Relaxed structures from a DFT study of Ti on Ge's site in Ge (Fd-3m)

They can include metastable forms and reference structures, such as a clean host or a free molecule. Learned potentials proposed many of the starting structures, and made any amorphous part.

A periodic cell (Ge255Ti, charge -1, net moment 1 μB), relaxed in HSE06:
256
Lattice="-11.372 11.372 11.372 11.372 -11.372 11.372 11.372 11.372 -11.372" pbc="T T T"
Ge 9.919 12.762 -9.895
Ge 8.529 8.532 -8.525
Ge 11.348 11.353 -8.498
Ge 8.508 14.191 -8.498
Ge 7.107 7.108 -7.108
Ge 12.793 7.11 -7.107
Ge 9.953 9.928 -7.078
Ge 7.084 12.797 -7.077
Ge 8.528 5.685 -5.684
Ge 14.214 5.687 -5.688
Ge 5.684 8.527 -5.684
Ge 11.371 8.512 -5.666
Ge 8.525 11.369 -5.68
Ge 5.668 14.215 -5.666
Ge 7.105 4.265 -4.266
Ge 12.794 4.264 -4.264
Ge 4.262 7.105 -4.264
Ge 9.95 7.096 -4.252
Ge 7.105 9.948 -4.26
Ge 4.252 12.793 -4.252
Ge 8.525 2.842 -2.843
Ge 14.219 2.844 -2.843
Ge 5.678 5.68 -2.839
Ge 11.372 5.678 -2.835
Ge 2.837 8.521 -2.839
Ge 8.526 8.525 -2.839
Ge 5.682 11.37 -2.839
Ge 2.835 14.215 -2.835
Ge 7.101 1.423 -1.422
Ge 12.796 1.426 -1.418
Ge 18.495 1.428 -1.424
Ge 4.249 4.258 -1.424
Ge 9.947 4.261 -1.418
Ge 15.643 4.263 -1.422
Ge 7.103 7.105 -1.421
Ge 12.795 7.105 -1.42
Ge 4.261 9.946 -1.421
Ge 9.95 9.949 -1.421
Ge 1.417 12.791 -1.418
Ge 7.106 12.793 -1.421
Ge 4.262 15.638 -1.42
Ge 1.42 18.486 -1.422
Ge 8.524 0.003 -0.001
Ge 14.219 0.002 0.001
Ge 19.896 -0.004 0.019
Ti 0 2.843 0.001
Ge 5.676 2.843 0
Ge 11.372 2.843 0
Ge 17.068 2.843 0
Ge 2.847 5.69 0.018
Ge 8.524 5.684 0.001
Ge 14.219 5.684 -0.001
Ge 0 8.52 0
Ge 5.693 8.536 0.002
Ge 11.372 8.527 0
Ge 2.84 11.368 0.001
Ge 8.532 11.375 0
Ge 0 14.215 0
Ge 5.684 14.215 0
Ge 2.84 17.062 -0.001
Ge 0 19.91 0
Ge 1.415 -1.406 1.424
Ge 7.103 -1.419 1.421
Ge 12.795 -1.419 1.42
Ge 4.249 1.428 1.424
Ge 9.947 1.426 1.418
Ge 15.643 1.423 1.422
Ge 7.101 4.263 1.422
Ge 12.796 4.261 1.418
Ge -1.415 7.092 1.424
Ge 4.274 7.117 1.418
Ge 9.949 7.105 1.42
Ge 1.42 9.944 1.422
Ge 7.112 9.955 1.42
Ge -1.418 12.791 1.418
Ge 4.262 12.792 1.42
Ge 1.417 15.639 1.418
Ge -1.42 18.486 1.422
Ge 1.453 4.296 1.477
Ge 2.837 -2.835 2.839
Ge 8.526 -2.839 2.839
Ge 14.215 -2.843 2.842
Ge 5.678 0.006 2.839
Ge 11.372 0.008 2.835
Ge 17.061 0 2.847
Ge 8.525 2.844 2.843
Ge 14.219 2.842 2.843
Ge 5.683 5.686 2.847
Ge 11.371 5.678 2.835
Ge -2.837 8.521 2.839
Ge 2.842 8.526 2.847
Ge 8.529 8.529 2.842
Ge 0 11.368 2.843
Ge 5.685 11.372 2.842
Ge -2.835 14.215 2.835
Ge 2.835 14.215 2.835
Ge -0.001 17.062 2.843
Ge 2.863 2.867 2.874
Ge 0.023 5.705 2.874
Ge 12.795 -4.263 4.262
Ge 4.262 -1.419 4.264
Ge 9.95 -1.41 4.252
Ge 15.636 -1.421 4.264
Ge 1.422 1.421 4.263
Ge 7.105 1.421 4.266
Ge 12.794 1.423 4.264
Ge -1.423 4.265 4.263
Ge 4.288 4.261 4.295
Ge 9.949 4.264 4.264
Ge 15.639 4.265 4.266
Ge -4.262 7.105 4.264
Ge 1.418 7.13 4.294
Ge 7.107 7.108 4.264
Ge 12.794 7.096 4.252
Ge -1.422 9.948 4.265
Ge 9.949 9.949 4.262
Ge 4.264 9.95 4.264
Ge -4.253 12.793 4.252
Ge 1.42 12.792 4.264
Ge 7.105 12.792 4.262
Ge -1.421 15.638 4.264
Ge 4.252 15.637 4.252
Ge 5.684 -2.841 5.684
Ge 11.371 -2.826 5.666
Ge 2.84 0.003 5.687
Ge 8.528 0.001 5.684
Ge 14.213 -0.001 5.688
Ge 0 2.843 5.685
Ge 5.703 2.843 5.706
Ge 11.372 2.843 5.686
Ge -2.841 5.683 5.687
Ge 2.846 5.689 5.692
Ge 8.53 5.687 5.688
Ge 14.216 5.685 5.684
Ge -5.684 8.527 5.684
Ge 0 8.546 5.706
Ge 5.688 8.531 5.688
Ge 11.372 8.512 5.666
Ge -2.842 11.371 5.684
Ge 2.844 11.373 5.688
Ge 8.531 11.375 5.685
Ge 0 14.215 5.686
Ge 5.668 14.216 5.666
Ge 12.794 -7.107 7.109
Ge 4.264 -4.265 7.108
Ge 9.953 -4.242 7.078
Ge 1.423 -1.423 7.11
Ge 7.107 -1.422 7.108
Ge 12.793 -1.424 7.107
Ge -1.422 1.422 7.108
Ge 4.266 1.42 7.11
Ge 9.951 1.42 7.108
Ge -4.267 4.266 7.11
Ge 1.421 4.264 7.108
Ge 7.119 4.265 7.12
Ge 12.792 4.266 7.108
Ge -7.108 7.108 7.108
Ge -1.423 7.109 7.11
Ge 4.266 7.11 7.112
Ge 9.95 7.11 7.107
Ge 12.79 9.929 7.078
Ge -4.265 9.951 7.108
Ge 1.422 9.962 7.12
Ge 7.11 9.953 7.108
Ge -1.423 12.795 7.108
Ge 4.267 12.793 7.106
Ge 7.084 15.633 7.078
Ge 5.689 -5.686 8.525
Ge 11.348 -5.667 8.498
Ge 2.843 -2.843 8.53
Ge 8.529 -2.846 8.525
Ge -0.001 -0.001 8.529
Ge 5.686 0 8.53
Ge 11.371 -0.004 8.529
Ge -2.844 2.842 8.529
Ge 2.843 2.844 8.529
Ge 8.537 2.843 8.537
Ge -5.687 5.686 8.53
Ge 0 5.687 8.529
Ge 5.69 5.688 8.533
Ge 11.372 5.69 8.529
Ge -2.843 8.53 8.53
Ge 2.845 8.533 8.533
Ge 8.535 8.537 8.533
Ge -5.689 11.372 8.525
Ge -0.001 11.38 8.537
Ge 5.694 11.378 8.533
Ge 9.919 -7.077 9.895
Ge 12.787 -4.28 9.948
Ge 9.956 9.966 9.948
Ge 7.098 -4.255 9.954
Ge 4.259 -1.417 9.952
Ge 9.952 -1.428 9.95
Ge 1.42 1.423 9.95
Ge 7.11 1.42 9.952
Ge -1.42 4.263 9.95
Ge 4.265 4.265 9.951
Ge 9.954 4.267 9.954
Ge -4.26 7.103 9.952
Ge 1.421 7.109 9.951
Ge 7.11 7.112 9.951
Ge -7.098 9.941 9.955
Ge -1.423 9.953 9.952
Ge 4.268 9.953 9.951
Ge 8.525 -5.682 11.354
Ge 5.679 -2.836 11.37
Ge 2.84 0.003 11.372
Ge 8.531 -0.004 11.371
Ge 0 2.843 11.372
Ge 5.688 2.843 11.372
Ge -2.84 5.683 11.372
Ge 2.839 5.683 11.372
Ge 8.531 5.69 11.373
Ge -5.679 8.522 11.37
Ge 0 8.531 11.372
Ge 5.678 8.522 11.374
Ge -8.525 11.368 11.354
Ge 7.123 -7.114 12.796
Ge 4.268 -4.267 12.793
Ge 1.421 -1.423 12.793
Ge 7.11 -1.426 12.793
Ge -1.42 1.423 12.794
Ge 4.265 1.421 12.793
Ge -4.266 4.265 12.793
Ge 1.42 4.263 12.794
Ge 7.11 4.266 12.792
Ge -7.111 7.112 12.793
Ge -1.422 7.109 12.793
Ge 4.259 7.103 12.792
Ge 7.097 9.941 12.79
Ge 5.694 -5.692 14.211
Ge 2.845 -2.847 14.211
Ge 0 -0.001 14.215
Ge 5.69 -0.002 14.211
Ge -2.844 2.844 14.215
Ge 2.844 2.842 14.215
Ge -5.69 5.688 14.211
Ge -0.001 5.687 14.215
Ge 5.686 5.686 14.214
Ge 4.266 -1.424 15.632
Ge 1.421 1.422 15.636
Ge -1.422 4.264 15.636
Ge 4.266 4.266 15.634
Ge -4.267 7.11 15.632
Ge 5.703 2.843 17.038
Ge 2.846 -0.003 17.052
Ge 0 2.843 17.059
Ge -2.847 5.689 17.052
Ge 2.84 5.683 17.057
Ge 4.288 1.425 18.45
Ge -1.423 1.421 18.481
Ge 2.842 -2.84 19.898
Ge 0.023 -0.019 19.871
Ge 2.863 2.819 19.87
Ge -2.863 2.867 19.87
Ge 1.452 1.391 21.267

A periodic cell (Ge255Ti), relaxed in r2SCAN:
256
Lattice="-11.352 11.352 11.352 11.352 -11.352 11.352 11.352 11.352 -11.352" pbc="T T T"
Ge 9.897 12.736 -9.898
Ge 8.512 8.511 -8.513
Ge 11.346 11.335 -8.496
Ge 8.496 14.184 -8.496
Ge 7.093 7.093 -7.094
Ge 12.77 7.094 -7.095
Ge 9.93 9.917 -7.079
Ge 7.079 12.769 -7.079
Ge 8.514 5.675 -5.675
Ge 14.188 5.675 -5.676
Ge 5.675 8.513 -5.675
Ge 11.354 8.505 -5.666
Ge 8.512 11.351 -5.673
Ge 5.666 14.192 -5.666
Ge 7.095 4.257 -4.257
Ge 12.77 4.256 -4.256
Ge 4.256 7.094 -4.256
Ge 9.932 7.089 -4.251
Ge 7.093 9.932 -4.255
Ge 4.251 12.77 -4.251
Ge 8.513 2.838 -2.838
Ge 14.19 2.838 -2.838
Ge 5.675 5.676 -2.838
Ge 11.352 5.673 -2.835
Ge 2.837 8.514 -2.837
Ge 8.514 8.514 -2.837
Ge 5.675 11.353 -2.837
Ge 2.834 14.191 -2.835
Ge 7.095 1.419 -1.419
Ge 12.771 1.42 -1.417
Ge 18.447 1.419 -1.418
Ge 4.256 4.257 -1.418
Ge 9.932 4.256 -1.417
Ge 15.608 4.257 -1.419
Ge 1.418 7.095 -1.418
Ge 7.095 7.095 -1.419
Ge 12.77 7.095 -1.418
Ge 4.257 9.934 -1.419
Ge 9.933 9.933 -1.419
Ge 1.417 12.77 -1.417
Ge 7.095 12.772 -1.419
Ge 4.256 15.609 -1.418
Ge 1.419 18.447 -1.419
Ge 8.513 0 0
Ge 14.19 0 0
Ti 0 2.838 0
Ge 5.676 2.838 0
Ge 11.351 2.838 0
Ge 17.027 2.838 0
Ge 2.855 5.694 0.006
Ge 8.513 5.676 0
Ge 14.19 5.676 0
Ge 0 8.514 0
Ge 5.685 8.524 -0.002
Ge 11.351 8.514 0
Ge 2.837 11.352 0
Ge 8.517 11.355 0
Ge -0.001 14.19 0
Ge 5.675 14.19 0
Ge 2.837 17.028 0
Ge -0.001 19.866 0
Ge 1.418 -1.419 1.419
Ge 7.095 -1.419 1.419
Ge 12.77 -1.419 1.419
Ge 4.256 1.419 1.419
Ge 9.932 1.42 1.418
Ge 15.608 1.419 1.419
Ge 7.095 4.257 1.419
Ge 12.771 4.256 1.418
Ge -1.419 7.095 1.419
Ge 4.272 7.111 1.422
Ge 9.933 7.095 1.419
Ge 1.419 9.933 1.419
Ge 7.1 9.939 1.42
Ge -1.418 12.77 1.418
Ge 4.256 12.771 1.419
Ge 1.417 15.61 1.418
Ge -1.42 18.447 1.419
Ge 1.454 4.292 1.455
Ge 2.837 -2.838 2.838
Ge 8.514 -2.838 2.837
Ge 14.189 -2.838 2.838
Ge 5.675 0 2.838
Ge 11.352 0.003 2.835
Ge 17.025 -0.001 2.839
Ge 8.513 2.838 2.838
Ge 14.19 2.838 2.838
Ge 5.678 5.677 2.839
Ge 11.351 5.673 2.835
Ge -2.838 8.514 2.838
Ge 2.839 8.517 2.839
Ge 8.514 8.514 2.838
Ge 0 11.352 2.838
Ge 5.676 11.353 2.838
Ge -2.835 14.191 2.835
Ge 2.834 14.189 2.835
Ge -0.001 17.028 2.838
Ge 2.855 2.844 2.856
Ge 0.005 5.694 2.856
Ge 7.093 -4.256 4.255
Ge 12.77 -4.257 4.256
Ge 4.256 -1.418 4.257
Ge 9.932 -1.413 4.251
Ge 15.606 -1.42 4.258
Ge 1.418 1.419 4.257
Ge 7.095 1.419 4.257
Ge 12.77 1.42 4.257
Ge -1.419 4.257 4.257
Ge 4.272 4.259 4.273
Ge 9.933 4.256 4.257
Ge 15.608 4.257 4.257
Ge -4.257 7.094 4.256
Ge 1.421 7.111 4.273
Ge 7.097 7.096 4.258
Ge 12.771 7.089 4.251
Ge -1.419 9.934 4.257
Ge 4.258 9.935 4.258
Ge 9.933 9.933 4.256
Ge -4.252 12.77 4.251
Ge 1.418 12.771 4.257
Ge 7.094 12.771 4.256
Ge -1.419 15.609 4.257
Ge 4.251 15.61 4.251
Ge 8.512 -5.675 5.673
Ge 14.189 -5.676 5.676
Ge 5.675 -2.837 5.675
Ge 11.354 -2.828 5.667
Ge 2.837 0 5.676
Ge 8.514 0.001 5.676
Ge 14.189 0.001 5.677
Ge 0 2.838 5.677
Ge 5.685 2.836 5.686
Ge 11.351 2.838 5.676
Ge -2.838 5.676 5.676
Ge 2.839 5.677 5.679
Ge 8.514 5.675 5.677
Ge 14.189 5.675 5.676
Ge -5.676 8.513 5.675
Ge -0.003 8.524 5.686
Ge 5.676 8.515 5.677
Ge 11.349 8.504 5.667
Ge -2.838 11.353 5.676
Ge 2.837 11.353 5.677
Ge 8.514 11.352 5.676
Ge -5.667 14.192 5.667
Ge -0.001 14.19 5.676
Ge 5.666 14.188 5.667
Ge 12.77 -7.095 7.095
Ge 4.254 -4.256 7.094
Ge 9.93 -4.241 7.079
Ge 1.418 -1.419 7.096
Ge 7.093 -1.417 7.094
Ge 12.77 -1.418 7.095
Ge -1.42 1.419 7.095
Ge 4.257 1.419 7.096
Ge 9.933 1.419 7.095
Ge -4.258 4.257 7.096
Ge 1.419 4.257 7.095
Ge 7.1 4.258 7.101
Ge 12.77 4.257 7.095
Ge -7.094 7.093 7.094
Ge -1.419 7.095 7.096
Ge 4.258 7.096 7.097
Ge 9.933 7.094 7.095
Ge -4.255 9.932 7.094
Ge 1.419 9.939 7.101
Ge 7.095 9.934 7.096
Ge 12.773 9.917 7.079
Ge -7.08 12.769 7.079
Ge -1.419 12.772 7.095
Ge 4.256 12.771 7.095
Ge 7.079 15.611 7.079
Ge 5.673 -5.675 8.513
Ge 11.346 -5.658 8.497
Ge 2.837 -2.838 8.515
Ge 8.512 -2.835 8.513
Ge -0.001 0 8.514
Ge 5.675 0.001 8.515
Ge 11.351 0 8.514
Ge -2.838 2.838 8.514
Ge 2.837 2.838 8.514
Ge 8.517 2.837 8.517
Ge -5.676 5.675 8.515
Ge 0 5.676 8.514
Ge 5.676 5.675 8.515
Ge 11.352 5.676 8.514
Ge -8.513 8.511 8.513
Ge -2.838 8.514 8.515
Ge 2.837 8.514 8.515
Ge 8.514 8.514 8.514
Ge 11.357 11.334 8.496
Ge -5.674 11.351 8.513
Ge -0.001 11.355 8.517
Ge 5.676 11.352 8.515
Ge -8.497 14.184 8.497
Ge 8.496 14.196 8.497
Ge 9.897 -7.059 9.898
Ge 7.079 -4.241 9.931
Ge 4.251 -1.413 9.932
Ge 9.932 -1.419 9.933
Ge 1.417 1.42 9.932
Ge 7.095 1.419 9.934
Ge -1.418 4.256 9.932
Ge 4.256 4.256 9.933
Ge 9.934 4.258 9.935
Ge -4.252 7.089 9.932
Ge 1.418 7.095 9.933
Ge 7.094 7.094 9.933
Ge -7.08 9.917 9.931
Ge -1.419 9.933 9.934
Ge 4.256 9.933 9.933
Ge 9.933 9.933 9.934
Ge -9.898 12.735 9.898
Ge 8.496 -5.658 11.346
Ge -8.497 11.334 11.346
Ge 5.666 -2.828 11.354
Ge 2.834 0.003 11.353
Ge 8.513 0 11.352
Ge -0.001 2.838 11.352
Ge 5.675 2.838 11.352
Ge -2.835 5.673 11.353
Ge 2.834 5.673 11.352
Ge 8.513 5.676 11.352
Ge -5.667 8.504 11.354
Ge -0.001 8.514 11.352
Ge 5.666 8.505 11.35
Ge 8.496 11.334 11.358
Ge 7.095 -7.095 12.771
Ge 4.256 -4.257 12.771
Ge 1.418 -1.419 12.771
Ge 7.094 -1.418 12.771
Ge -1.418 1.42 12.772
Ge 4.256 1.42 12.771
Ge -4.257 4.256 12.771
Ge 1.417 4.256 12.772
Ge 7.095 4.257 12.771
Ge -7.095 7.094 12.771
Ge -1.419 7.095 12.771
Ge 4.251 7.089 12.772
Ge 7.079 9.917 12.773
Ge 5.676 -5.676 14.19
Ge 2.837 -2.838 14.189
Ge 0 0 14.19
Ge 5.676 0.001 14.189
Ge -2.839 2.838 14.19
Ge 2.837 2.838 14.19
Ge -5.677 5.675 14.189
Ge -0.001 5.676 14.19
Ge 5.675 5.675 14.19
Ge 4.258 -1.42 15.607
Ge 1.419 1.419 15.609
Ge -1.42 4.257 15.609
Ge 4.257 4.257 15.608
Ge 2.839 -0.001 17.025
Ge -0.001 2.838 17.028
Ge -1.419 1.419 18.447

A periodic cell (Ge255Ti, charge -1, net moment 1 μB), relaxed in r2SCAN:
256
Lattice="-11.352 11.352 11.352 11.352 -11.352 11.352 11.352 11.352 -11.352" pbc="T T T"
Ge 9.905 12.73 -9.904
Ge 14.186 8.514 -8.517
Ge 11.326 11.324 -8.497
Ge 8.508 14.176 -8.508
Ge 7.092 7.09 -7.092
Ge 12.771 7.093 -7.093
Ge 9.936 9.904 -7.073
Ge 7.085 12.775 -7.085
Ge 8.511 5.672 -5.672
Ge 14.189 5.675 -5.676
Ge 5.673 8.512 -5.674
Ge 11.351 8.495 -5.659
Ge 8.514 11.348 -5.679
Ge 5.669 14.189 -5.669
Ge 7.09 4.257 -4.254
Ge 12.772 4.255 -4.254
Ge 4.254 7.094 -4.254
Ge 7.094 9.933 -4.257
Ge 4.252 12.772 -4.252
Ge 4.259 18.442 -4.259
Ge 9.932 7.083 -4.245
Ge 8.509 2.837 -2.835
Ge 14.193 2.839 -2.835
Ge 5.668 5.672 -2.831
Ge 11.351 5.669 -2.83
Ge 2.834 8.514 -2.835
Ge 8.512 8.513 -2.836
Ge 5.675 11.353 -2.837
Ge 2.834 14.19 -2.835
Ge 2.841 19.859 -2.841
Ge 7.088 1.419 -1.417
Ge 12.773 1.422 -1.415
Ge 18.461 1.416 -1.412
Ge 4.242 4.26 -1.412
Ge 9.929 4.254 -1.415
Ge 15.615 4.257 -1.417
Ge 1.418 7.093 -1.419
Ge 7.092 7.096 -1.419
Ge 12.771 7.094 -1.418
Ge 4.258 9.935 -1.42
Ge 9.933 9.934 -1.42
Ge 1.417 12.77 -1.418
Ge 7.097 12.773 -1.42
Ge 4.257 15.609 -1.419
Ge 1.418 18.447 -1.419
Ge 8.509 0 0
Ge 14.193 0 0.001
Ge 19.85 -0.027 0.025
Ti -0.001 2.838 0
Ge 5.666 2.838 0
Ge 11.351 2.838 0
Ge 17.037 2.838 0
Ge 2.852 5.703 0.025
Ge 8.509 5.676 0.001
Ge 14.193 5.676 0
Ge -0.001 8.512 0
Ge 5.691 8.532 0.001
Ge 11.351 8.514 0
Ge 2.838 11.352 0.001
Ge 8.521 11.359 0
Ge -0.001 14.19 0
Ge 5.677 14.19 0
Ge 2.838 17.028 -0.001
Ge -0.001 19.868 0
Ge 1.418 -1.417 1.42
Ge 7.092 -1.42 1.419
Ge 12.771 -1.418 1.418
Ge 4.242 1.416 1.412
Ge 9.929 1.422 1.415
Ge 15.615 1.419 1.418
Ge 1.446 4.298 1.448
Ge 7.088 4.257 1.418
Ge 12.773 4.254 1.415
Ge -1.42 7.093 1.42
Ge 4.276 7.123 1.416
Ge 9.931 7.094 1.418
Ge 1.418 9.933 1.419
Ge 7.105 9.945 1.42
Ge -1.418 12.77 1.418
Ge 4.257 12.771 1.419
Ge 1.417 15.61 1.418
Ge -1.419 18.447 1.419
Ge 8.512 -2.837 2.837
Ge 14.188 -2.839 2.839
Ge 5.668 0.004 2.832
Ge 11.351 0.007 2.83
Ge 17.031 -0.004 2.838
Ge 8.509 2.839 2.836
Ge 14.193 2.837 2.836
Ge 2.842 2.852 2.844
Ge 5.672 5.68 2.838
Ge 11.351 5.669 2.83
Ge -2.836 8.514 2.835
Ge 2.841 8.521 2.842
Ge 8.514 8.515 2.839
Ge 0 11.352 2.839
Ge 5.679 11.356 2.84
Ge -2.836 14.19 2.835
Ge 2.834 14.19 2.835
Ge -0.001 17.028 2.839
Ge -2.842 19.859 2.842
Ge 0.024 5.704 2.855
Ge 9.932 -1.407 4.246
Ge 1.411 1.415 4.243
Ge -1.413 4.261 4.243
Ge 12.771 7.083 4.246
Ge 7.094 -4.257 4.257
Ge 12.771 -4.256 4.259
Ge 4.254 -1.418 4.255
Ge 15.609 -1.419 4.257
Ge 7.09 1.419 4.254
Ge 12.772 1.421 4.255
Ge 4.265 4.253 4.267
Ge 9.931 4.255 4.255
Ge 15.612 4.257 4.254
Ge -4.255 7.094 4.255
Ge 1.415 7.124 4.279
Ge 7.094 7.095 4.257
Ge -1.421 9.935 4.259
Ge 4.259 9.938 4.26
Ge 9.932 9.932 4.259
Ge -4.253 12.772 4.253
Ge 1.418 12.771 4.258
Ge 7.097 12.771 4.261
Ge -1.42 15.609 4.258
Ge 4.252 15.608 4.253
Ge 8.514 -5.672 5.679
Ge 14.183 -5.68 5.684
Ge 5.673 -2.836 5.674
Ge 11.351 -2.819 5.66
Ge 2.831 0.004 5.669
Ge 8.511 0.004 5.672
Ge 14.189 0.001 5.676
Ge -0.001 2.838 5.667
Ge 5.682 2.839 5.683
Ge 11.351 2.838 5.674
Ge -2.833 5.672 5.669
Ge 2.837 5.68 5.673
Ge 8.513 5.675 5.676
Ge 14.192 5.672 5.672
Ge -5.675 8.512 5.674
Ge 0 8.533 5.693
Ge 5.677 8.516 5.678
Ge 11.352 8.495 5.66
Ge -2.839 11.353 5.676
Ge 2.84 11.356 5.68
Ge 8.519 11.356 5.684
Ge -5.67 14.189 5.669
Ge -0.001 14.19 5.678
Ge 5.669 14.191 5.669
Ge 12.763 -7.091 7.109
Ge 4.257 -4.257 7.095
Ge 9.936 -4.228 7.074
Ge 1.419 -1.42 7.093
Ge 7.092 -1.414 7.093
Ge 12.771 -1.417 7.094
Ge -1.418 1.419 7.089
Ge 4.253 1.419 7.092
Ge 9.932 1.419 7.094
Ge -4.255 4.257 7.092
Ge 1.417 4.257 7.089
Ge 7.099 4.256 7.1
Ge 12.77 4.257 7.094
Ge -1.42 7.096 7.093
Ge 4.256 7.095 7.095
Ge 9.931 7.093 7.094
Ge -4.258 9.933 7.095
Ge 1.419 9.945 7.107
Ge 7.097 9.934 7.098
Ge 12.767 9.904 7.074
Ge -7.087 12.775 7.086
Ge -1.421 12.773 7.098
Ge 4.26 12.771 7.098
Ge 7.085 15.605 7.086
Ge 8.508 -8.5 8.509
Ge 5.679 -5.672 8.515
Ge 11.326 -5.648 8.498
Ge 2.836 -2.837 8.513
Ge 8.51 -2.831 8.51
Ge -0.001 0 8.511
Ge 5.672 0.004 8.512
Ge 11.35 0 8.514
Ge -2.836 2.837 8.51
Ge 2.835 2.839 8.51
Ge 8.516 2.838 8.517
Ge -5.673 5.672 8.512
Ge 0 5.676 8.511
Ge 5.675 5.675 8.515
Ge 11.352 5.676 8.514
Ge -2.838 8.513 8.513
Ge 2.838 8.515 8.516
Ge 8.516 8.514 8.517
Ge -5.68 11.348 8.515
Ge 11.376 11.324 8.498
Ge -0.001 11.359 8.522
Ge 5.683 11.356 8.521
Ge -8.51 14.176 8.509
Ge 9.905 -7.054 9.905
Ge 7.074 -4.229 9.936
Ge 4.245 -1.407 9.933
Ge 9.933 -1.419 9.933
Ge 1.415 1.422 9.931
Ge 7.093 1.419 9.933
Ge -1.416 4.254 9.931
Ge 4.254 4.255 9.932
Ge 9.933 4.258 9.934
Ge -4.247 7.083 9.933
Ge 1.417 7.094 9.932
Ge 7.093 7.093 9.932
Ge -7.076 9.905 9.936
Ge -1.421 9.934 9.934
Ge 4.259 9.932 9.933
Ge 9.932 9.935 9.933
Ge -9.906 12.73 9.905
Ge 8.499 -5.649 11.327
Ge -8.5 11.325 11.327
Ge 5.66 -2.82 11.352
Ge 2.83 0.007 11.352
Ge 8.513 0 11.351
Ge -0.001 2.838 11.352
Ge 5.674 2.838 11.352
Ge -2.831 5.669 11.352
Ge 2.83 5.669 11.352
Ge 8.513 5.676 11.353
Ge -5.661 8.496 11.352
Ge -0.001 8.514 11.352
Ge 5.66 8.496 11.353
Ge 7.109 -7.092 12.764
Ge 4.259 -4.256 12.771
Ge 1.417 -1.418 12.772
Ge 7.093 -1.417 12.772
Ge -1.416 1.422 12.774
Ge 4.254 1.421 12.773
Ge -4.255 4.255 12.773
Ge 1.415 4.254 12.774
Ge 7.093 4.257 12.771
Ge -7.094 7.093 12.772
Ge -1.419 7.094 12.772
Ge 4.245 7.083 12.772
Ge 7.074 9.905 12.768
Ge 5.683 -5.68 14.184
Ge 2.838 -2.839 14.189
Ge 0 0 14.194
Ge 5.675 0.001 14.19
Ge -2.836 2.839 14.194
Ge 2.835 2.837 14.194
Ge -5.677 5.675 14.19
Ge -0.001 5.676 14.194
Ge 5.672 5.672 14.192
Ge 4.256 -1.419 15.609
Ge 1.417 1.419 15.615
Ge -1.418 4.257 15.615
Ge 4.253 4.257 15.613
Ge 2.837 -0.004 17.031
Ge -0.001 2.838 17.038
Ge -1.413 1.415 18.461
